Crystal record: LaSnSbO6 (P-31m)

LaSnSbO6 was built from LaSnSbO6 (P312; itself a constructed crystal) by rearranging the Sn and Sb atoms into a pattern of space group P-31m.

Method
We optimised the atoms and lattice with plane-wave HSE06 in VASP, keeping the symmetry. For comparison we relaxed it with r2SCAN (VASP) and the machine-learned potential MACE-MPA-0.

Computing times, on virtual CPUs of a shared AMD EPYC server
Method | k-points | One run
HSE06 (VASP) | 4×4×2 | 34 min on 16 CPUs
r2SCAN (VASP) | 5×5×2 | 7.1 min on 4 CPUs
LAK (VASP) | 5×5×2 | 13 min on 2 CPUs
TM (VASP) | 5×5×2 | 3.8 min on 6 CPUs
HSE12 (VASP) | 3×3×1 | 5.5 min on 8 CPUs
HSE06+BSE (VASP) | 5×5×2 | 19 min on 16 CPUs
MACE-MPA-0 | n/a | under 1 s on 1 CPU
One run is the wall time to compute the 18-atom cell from scratch, at fixed geometry with those k-points, plus any analysis of its bands, orbitals and charges, which differs between methods. Semilocal runs correct the energies, forces and stresses of HSE06 (VASP) for a coarse k-mesh, and a single run's time leaves them out. The time of a method with +BSE in its name includes its semilocal bands and screening, but not the run whose gap it borrows.

Spin-orbit coupling is left out of the properties listed below, though the crystal holds Sb. The HSE06 k-mesh is coarse, which can put its gap about 0.1 eV off.

Structure
{"space_group": "P-31m (No. 162)", "abc_angstrom": [5.334, 5.334, 10.564], "angles": [90, 90, 120], "sites": [["O", "6k", 0, 0.6381, 0.1088], ["O", "6k", 0, 0.3746, 0.3972], ["Sn", "2c", 0.3333, 0.6667, 0], ["Sb", "2d", 0.3333, 0.6667, 0.5], ["La", "2e", 0, 0, 0.2295]]}

Properties
Property | Method and value
Band gap (eV) | HSE06 gives 3.72, r2SCAN gives 2.60
Formation energy (eV/atom) | HSE06 gives −2.213, r2SCAN gives −2.373, MACE-MPA-0 gives −2.297
Volume per atom (Å³) | HSE06 gives 14.46, r2SCAN gives 14.50, MACE-MPA-0 gives 14.88
Bulk modulus (GPa) | MACE-MPA-0 gives 104
Harmonic-mean electron mass (m_e) | r2SCAN gives 0.575

In HSE06 the gap is indirect; the valence edge is mainly O p; the conduction edge is mainly Sb s, O p and O s. Local-orbital PBEsol in the program SIESTA disagrees on the band gap, giving 1.67 eV. Excitons were added by the Bethe-Salpeter equation (HSE06+BSE, in VASP), on r2SCAN bands moved rigidly to the gap of HSE06. The equation's k-mesh and limited bands can put its refractive index 5% off, or 10% near the absorption edge. HSE06's gap is often 1 to 3 eV too narrow in a wide-gap crystal, and about 1 eV in a thin film, which puts the excitons too low by as much, and an index up to 15% too high. In HSE06+BSE, the mean refractive index at 589 nm is 1.93.

Stability
At 0 K, MACE-MPA-0 finds no imaginary vibration in a supercell of 72 atoms. In HSE06 another ordering, of space group P-31c, lies 41 meV/atom lower.